Relaxed surfaces of Te3Ba2Sr2BiLi (P63/mmc)

Miller indices refer to the conventional cell with roughly a = 4.9 Å, c = 32.5 Å. A slab's termination, or an adsorbate's site, needn't be the most stable one. Unless it was free, the lattice is the bulk crystal's, which may come from another functional.

A (1 1 -2 16) slab (28 Ba, 14 Bi, 14 Li, 28 Sr and 42 Te atoms), relaxed in r2SCAN+rVV10 with the first 54 atoms held:
126
Lattice="8.4383 0 0 0 50.7306 0 0 0 25.3472" pbc="T T F"
Sr 0 10.469 11.019
Sr 0 35.834 11.019
Te 4.219 1.037 11.114
Ba 5.626 4.228 11.139
Bi 1.406 13.719 11.114
Li 7.032 13.719 11.114
Te 7.032 20.018 11.063
Ba 5.626 23.211 11.09
Te 4.219 26.402 11.114
Ba 2.813 29.593 11.139
Li 1.406 39.085 11.114
Bi 7.032 39.085 11.114
Te 1.406 45.383 11.063
Ba 2.813 48.576 11.09
Te 7.032 7.421 11.166
Sr 0 16.97 11.21
Te 1.406 32.786 11.166
Sr 0 42.335 11.21
Sr 4.219 8.597 12.578
Te 2.813 18.146 12.622
Ba 1.406 21.339 12.649
Sr 4.219 33.963 12.578
Te 5.626 43.511 12.622
Ba 7.032 46.705 12.649
Ba 1.406 2.356 12.698
Te 2.813 5.55 12.725
Li 2.813 11.848 12.674
Bi 5.626 11.848 12.674
Te 0 24.53 12.674
Ba 7.032 27.722 12.698
Te 5.626 30.915 12.725
Bi 2.813 37.213 12.674
Li 5.626 37.213 12.674
Te 0 49.896 12.674
Sr 4.219 15.098 12.769
Sr 4.219 40.464 12.769
Sr 0 6.726 14.137
Sr 0 32.091 14.137
Bi 1.406 9.976 14.233
Li 7.032 9.976 14.233
Te 7.032 16.275 14.181
Ba 5.626 19.468 14.208
Te 4.219 22.659 14.233
Li 1.406 35.342 14.233
Bi 7.032 35.342 14.233
Te 1.406 41.64 14.181
Ba 2.813 44.833 14.208
Te 4.219 48.024 14.233
Ba 5.626 0.485 14.257
Te 7.032 3.678 14.285
Sr 0 13.227 14.329
Ba 2.813 25.85 14.257
Te 1.406 29.043 14.285
Sr 0 38.592 14.329
Te 4.161 4.841 8.036
Li 7.02 17.271 8.005
Bi 1.249 17.495 7.984
Te 7.116 23.79 8.008
Te 4.277 30.206 8.036
Li 1.419 42.637 8.005
Bi 7.19 42.86 7.984
Te 1.322 49.155 8.008
Ba 2.675 1.676 8.131
Te 6.97 11.155 8.084
Sr 8.26 14.155 8.109
Ba 5.763 27.041 8.131
Te 1.469 36.52 8.084
Sr 0.178 39.52 8.109
Ba 5.483 8.039 8.177
Ba 2.955 33.405 8.177
Sr 0.17 20.774 8.305
Sr 8.268 46.139 8.305
Li 2.767 15.583 9.354
Li 5.671 40.948 9.354
Te 8.415 2.933 9.574
Ba 1.464 6.075 9.647
Te 2.787 9.295 9.648
Sr 4.292 12.259 9.573
Bi 5.546 15.582 9.568
Te 2.859 21.905 9.553
Ba 1.354 25.069 9.602
Te 0.023 28.298 9.574
Ba 6.975 31.44 9.647
Te 5.651 34.661 9.648
Sr 4.146 37.624 9.573
Bi 2.892 40.948 9.568
Te 5.579 47.271 9.553
Ba 7.084 50.434 9.602
Sr 3.989 18.784 9.694
Sr 4.45 44.149 9.694
Sr 3.989 4.912 15.653
Te 2.787 14.4 15.7
Ba 1.464 17.621 15.7
Ba 7.084 23.992 15.745
Sr 4.45 30.277 15.653
Te 5.651 39.766 15.7
Ba 6.975 42.986 15.7
Ba 1.354 49.358 15.745
Te 2.859 1.79 15.794
Bi 5.546 8.113 15.779
Sr 4.292 11.437 15.774
Te 8.415 20.763 15.773
Te 5.579 27.156 15.794
Bi 2.892 33.479 15.779
Sr 4.146 36.802 15.774
Te 0.023 46.128 15.773
Li 2.767 8.112 15.993
Li 5.671 33.478 15.993
Sr 0.17 2.922 17.043
Sr 8.268 28.287 17.043
Sr 8.26 9.54 17.239
Ba 5.483 15.656 17.17
Ba 2.675 22.02 17.216
Sr 0.178 34.906 17.239
Ba 2.955 41.021 17.17
Ba 5.763 47.385 17.216
Li 7.02 6.424 17.342
Te 6.97 12.541 17.263
Te 4.161 18.855 17.311
Te 1.322 25.271 17.339
Li 1.419 31.79 17.342
Te 1.469 37.906 17.263
Te 4.277 44.22 17.311
Te 7.116 50.636 17.339
Bi 1.249 6.201 17.364
Bi 7.19 31.566 17.364

A (10-16) slab (16 Ba, 8 Bi, 8 Li, 16 Sr and 24 Te atoms), relaxed in r2SCAN+rVV10:
72
Lattice="4.8718 0 0 0 41.1753 0 0 0 30.5359" pbc="T T F"
Ba 0 21.77 8.122
Te 0 18.613 8.899
Li 2.436 12.761 9.538
Te 0 2.348 10.049
Te 2.436 22.874 10.023
Bi 0 33.661 10.037
Te 0 38.503 9.997
Sr 2.436 36.115 10.136
Ba 2.436 40.961 10.083
Ba 2.436 4.768 10.257
Te 0 7.333 10.332
Sr 0 15.713 10.33
Sr 2.436 9.473 10.643
Bi 0 12.316 10.631
Li 2.436 32.883 10.992
Sr 0 30.434 11.055
Ba 2.436 19.559 11.214
Te 0 27.27 11.798
Te 2.436 16.271 12.34
Ba 0 23.998 12.446
Li 0 10.578 12.958
Sr 2.436 13.074 13.328
Bi 2.436 31.167 13.332
Te 0 20.437 13.514
Sr 0 33.785 13.46
Te 2.436 36.052 13.517
Ba 0 38.502 13.475
Te 2.436 40.996 13.523
Ba 0 2.274 13.567
Te 2.436 4.82 13.681
Sr 0 7.08 13.723
Sr 2.436 27.751 13.91
Bi 2.436 9.726 13.977
Li 0 30.291 14.417
Ba 0 17.088 14.736
Te 2.436 24.514 14.983
Te 0 13.739 15.553
Ba 2.436 21.166 15.8
Li 2.436 7.963 16.119
Sr 0 10.503 16.626
Bi 0 28.527 16.559
Sr 2.436 31.173 16.812
Te 0 33.434 16.855
Te 0 2.202 17.019
Te 2.436 17.816 17.022
Ba 2.436 35.979 16.969
Te 0 38.433 17.013
Sr 2.436 4.468 17.076
Ba 2.436 40.926 17.061
Bi 0 7.086 17.204
Sr 0 25.18 17.208
Li 2.436 27.676 17.578
Ba 2.436 14.256 18.089
Te 0 21.982 18.196
Te 2.436 10.984 18.738
Ba 0 18.695 19.322
Li 0 5.37 19.544
Sr 2.436 7.82 19.48
Bi 2.436 25.938 19.905
Sr 0 28.78 19.893
Sr 2.436 22.54 20.206
Te 2.436 30.92 20.204
Ba 0 33.485 20.279
Sr 0 2.138 20.4
Bi 2.436 4.593 20.499
Te 0 15.38 20.513
Te 2.436 35.906 20.486
Ba 0 38.468 20.453
Te 2.436 40.926 20.539
Li 0 25.493 20.998
Te 2.436 19.64 21.637
Ba 2.436 16.484 22.414

A (21-30) slab (28 Ba, 14 Bi, 14 Li, 28 Sr and 42 Te atoms), relaxed in r2SCAN+rVV10 with the first 78 atoms held:
126
Lattice="12.8897 0 0 0 32.4741 0 0 0 30.6837" pbc="T T F"
Te 11.969 0 12.152
Sr 11.969 5.964 12.152
Sr 11.969 10.273 12.152
Te 11.969 16.237 12.152
Sr 11.969 22.201 12.152
Sr 11.969 26.51 12.152
Ba 1.841 2.062 12.684
Bi 1.841 8.119 12.684
Ba 1.841 14.176 12.684
Te 1.841 20.364 12.684
Li 1.841 24.356 12.684
Te 1.841 28.348 12.684
Te 4.603 4.127 13.216
Li 4.603 8.119 13.216
Te 4.603 12.111 13.216
Ba 4.603 18.299 13.216
Bi 4.603 24.356 13.216
Ba 4.603 30.413 13.216
Te 7.366 0 13.747
Sr 7.366 5.964 13.747
Sr 7.366 10.273 13.747
Te 7.366 16.237 13.747
Sr 7.366 22.201 13.747
Sr 7.366 26.51 13.747
Ba 10.128 2.062 14.279
Bi 10.128 8.119 14.279
Ba 10.128 14.176 14.279
Te 10.128 20.364 14.279
Li 10.128 24.356 14.279
Te 10.128 28.348 14.279
Te 0 4.127 14.81
Li 0 8.119 14.81
Te 0 12.111 14.81
Ba 0 18.299 14.81
Bi 0 24.356 14.81
Ba 0 30.413 14.81
Te 2.762 0 15.342
Sr 2.762 5.964 15.342
Sr 2.762 10.273 15.342
Te 2.762 16.237 15.342
Sr 2.762 22.201 15.342
Sr 2.762 26.51 15.342
Ba 5.524 2.062 15.873
Bi 5.524 8.119 15.873
Ba 5.524 14.176 15.873
Te 5.524 20.364 15.873
Li 5.524 24.356 15.873
Te 5.524 28.348 15.873
Te 8.286 4.127 16.405
Li 8.286 8.119 16.405
Te 8.286 12.111 16.405
Ba 8.286 18.299 16.405
Bi 8.286 24.356 16.405
Ba 8.286 30.413 16.405
Te 11.048 0 16.937
Sr 11.048 5.964 16.937
Sr 11.048 10.273 16.937
Te 11.048 16.237 16.937
Sr 11.048 22.201 16.937
Sr 11.048 26.51 16.937
Ba 0.921 2.062 17.468
Bi 0.921 8.119 17.468
Ba 0.921 14.176 17.468
Te 0.921 20.364 17.468
Li 0.921 24.356 17.468
Te 0.921 28.348 17.468
Te 3.683 4.127 18
Li 3.683 8.119 18
Te 3.683 12.111 18
Ba 3.683 18.299 18
Bi 3.683 24.356 18
Ba 3.683 30.413 18
Te 6.445 0 18.531
Sr 6.445 5.964 18.531
Sr 6.445 10.273 18.531
Te 6.445 16.237 18.531
Sr 6.445 22.201 18.531
Sr 6.445 26.51 18.531
Li 3.002 24.356 7.988
Bi 5.73 24.356 8.52
Sr 8.214 22.106 9.252
Sr 8.214 26.605 9.252
Te 11.023 20.369 9.522
Li 11.411 24.356 9.464
Te 11.023 28.342 9.522
Bi 1.135 24.356 10.069
Ba 0.875 18.242 10.18
Ba 0.875 30.469 10.18
Te 3.646 0.061 10.599
Te 3.646 16.176 10.599
Sr 3.826 22.284 10.697
Sr 3.826 26.427 10.697
Ba 6.38 2.126 11.242
Ba 6.38 14.111 11.242
Te 6.444 20.307 11.169
Li 6.504 24.356 11.165
Te 6.444 28.404 11.169
Bi 9.299 24.356 11.56
Te 9.181 4.179 11.653
Te 9.181 12.058 11.653
Ba 9.27 18.372 11.662
Ba 9.27 30.339 11.662
Ba 9.144 2.135 19.021
Ba 9.144 14.102 19.021
Te 9.233 20.416 19.031
Te 9.233 28.295 19.031
Bi 9.115 8.119 19.124
Ba 12.034 18.363 19.442
Ba 12.034 30.349 19.442
Te 11.97 4.07 19.515
Li 11.91 8.119 19.518
Te 11.97 12.167 19.515
Sr 1.698 6.047 19.987
Sr 1.698 10.19 19.987
Te 1.878 16.298 20.085
Te 1.878 32.413 20.085
Ba 4.649 2.005 20.504
Ba 4.649 14.232 20.504
Bi 4.389 8.119 20.615
Te 7.391 4.132 21.161
Li 7.003 8.119 21.22
Te 7.391 12.105 21.161
Sr 10.2 5.869 21.432
Sr 10.2 10.368 21.432
Bi 12.684 8.119 22.163
Li 2.523 8.119 22.696

A (3 0 -3 16) slab (36 Ba, 18 Bi, 18 Li, 36 Sr and 54 Te atoms), relaxed in r2SCAN+rVV10 with the first 106 atoms held:
162
Lattice="4.8718 0 0 0 118.5251 0 0 0 30.8842" pbc="T T F"
Te 2.436 17.693 12.504
Bi 2.436 32.564 12.542
Te 2.436 37.448 12.504
Ba 0 39.946 12.524
Te 2.436 42.441 12.542
Sr 0 49.747 12.471
Bi 2.436 52.318 12.542
Ba 0 59.7 12.524
Li 2.436 91.827 12.542
Te 2.436 101.704 12.542
Sr 0 109.009 12.471
Li 2.436 111.581 12.542
Ba 0 25.183 12.56
Sr 0 35.136 12.613
Ba 0 44.937 12.56
Te 2.436 47.435 12.58
Sr 0 94.399 12.613
Sr 2.436 29.192 13.627
Sr 2.436 88.454 13.627
Li 0 12.009 13.698
Te 0 21.886 13.698
Li 0 31.763 13.698
Te 0 56.401 13.66
Ba 2.436 63.89 13.716
Bi 0 71.272 13.698
Te 0 76.155 13.66
Ba 2.436 78.653 13.68
Te 0 81.149 13.698
Ba 2.436 83.644 13.716
Te 0 86.143 13.736
Bi 0 91.026 13.698
Ba 2.436 98.407 13.68
Te 0 105.897 13.736
Sr 2.436 14.581 13.769
Sr 2.436 73.843 13.769
Sr 0 8.636 14.783
Ba 0 18.59 14.836
Sr 0 67.899 14.783
Te 2.436 95.108 14.816
Te 2.436 114.862 14.816
Ba 0 117.361 14.836
Te 2.436 1.331 14.854
Ba 0 3.827 14.872
Te 2.436 6.325 14.892
Bi 2.436 11.208 14.854
Te 2.436 26.079 14.892
Li 2.436 50.716 14.854
Sr 0 53.288 14.925
Te 2.436 60.594 14.854
Li 2.436 70.471 14.854
Ba 0 102.597 14.872
Bi 2.436 109.979 14.854
Sr 0 112.551 14.925
Sr 2.436 47.344 15.939
Sr 2.436 106.606 15.939
Te 0 15.29 15.972
Ba 2.436 22.78 16.028
Bi 0 30.161 16.01
Te 0 35.045 15.972
Ba 2.436 37.543 15.992
Te 0 40.038 16.01
Ba 2.436 42.534 16.028
Te 0 45.032 16.048
Bi 0 49.915 16.01
Ba 2.436 57.297 15.992
Te 0 64.786 16.048
Li 0 89.424 16.01
Te 0 99.301 16.01
Li 0 109.178 16.01
Sr 2.436 32.733 16.081
Sr 2.436 91.995 16.081
Sr 0 26.789 17.095
Te 2.436 53.998 17.128
Te 2.436 73.752 17.128
Ba 0 76.25 17.148
Sr 0 86.051 17.095
Ba 0 96.004 17.148
Li 2.436 9.606 17.166
Sr 0 12.178 17.237
Te 2.436 19.483 17.166
Li 2.436 29.36 17.166
Ba 0 61.487 17.184
Bi 2.436 68.869 17.166
Sr 0 71.44 17.237
Te 2.436 78.746 17.166
Ba 0 81.241 17.184
Te 2.436 83.74 17.204
Bi 2.436 88.623 17.166
Te 2.436 103.494 17.204
Ba 2.436 1.423 18.34
Sr 2.436 6.233 18.251
Bi 0 8.805 18.322
Li 0 48.313 18.322
Te 0 58.191 18.322
Sr 2.436 65.496 18.251
Li 0 68.068 18.322
Te 0 92.705 18.284
Ba 2.436 100.194 18.34
Bi 0 107.576 18.322
Te 0 112.459 18.284
Ba 2.436 114.958 18.304
Te 0 117.453 18.322
Te 0 3.922 18.36
Te 0 23.676 18.36
Sr 2.436 50.885 18.393
Sr 2.436 110.148 18.393
Ba 0 23.057 8.246
Te 0 19.955 9.12
Ba 2.436 61.819 9.358
Li 2.436 13.908 10.001
Te 2.436 24.368 10.145
Te 2.436 58.707 10.245
Sr 0 16.983 10.573
Ba 0 100.595 10.627
Bi 0 13.56 11.135
Te 0 3.678 11.333
Te 0 63.111 11.289
Te 0 117.181 11.338
Ba 2.436 1.152 11.414
Te 0 8.649 11.384
Ba 2.436 20.935 11.411
Li 0 52.873 11.387
Te 0 97.45 11.368
Ba 2.436 6.115 11.478
Sr 2.436 10.812 11.488
Bi 0 112.252 11.461
Sr 2.436 114.803 11.498
Sr 2.436 55.778 11.733
Sr 0 104.133 19.15
Sr 0 89.622 19.322
Sr 0 30.504 19.41
Te 2.436 32.678 19.45
Ba 0 35.233 19.394
Sr 0 45.068 19.368
Bi 2.436 47.603 19.401
Te 2.436 62.473 19.373
Te 2.436 37.66 19.521
Ba 0 40.202 19.457
Te 2.436 42.682 19.521
Li 2.436 107.03 19.494
Ba 0 20.283 19.626
Bi 2.436 27.795 19.574
Li 2.436 87.089 19.603
Te 2.436 96.975 19.638
Sr 2.436 24.219 20.353
Ba 2.436 73.962 20.549
Sr 2.436 83.818 20.511
Bi 0 86.36 20.534
Sr 2.436 69.239 20.555
Te 0 71.411 20.609
Ba 2.436 78.934 20.611
Te 0 101.242 20.62
Li 0 27.303 20.691
Ba 2.436 59.048 20.747
Bi 0 66.534 20.744
Te 0 76.391 20.68
Te 0 81.421 20.678
Sr 0 63.004 21.406
Ba 0 98.116 21.497
Te 2.436 21.453 21.609
Li 2.436 66.069 21.887
Te 0 60.26 22.701
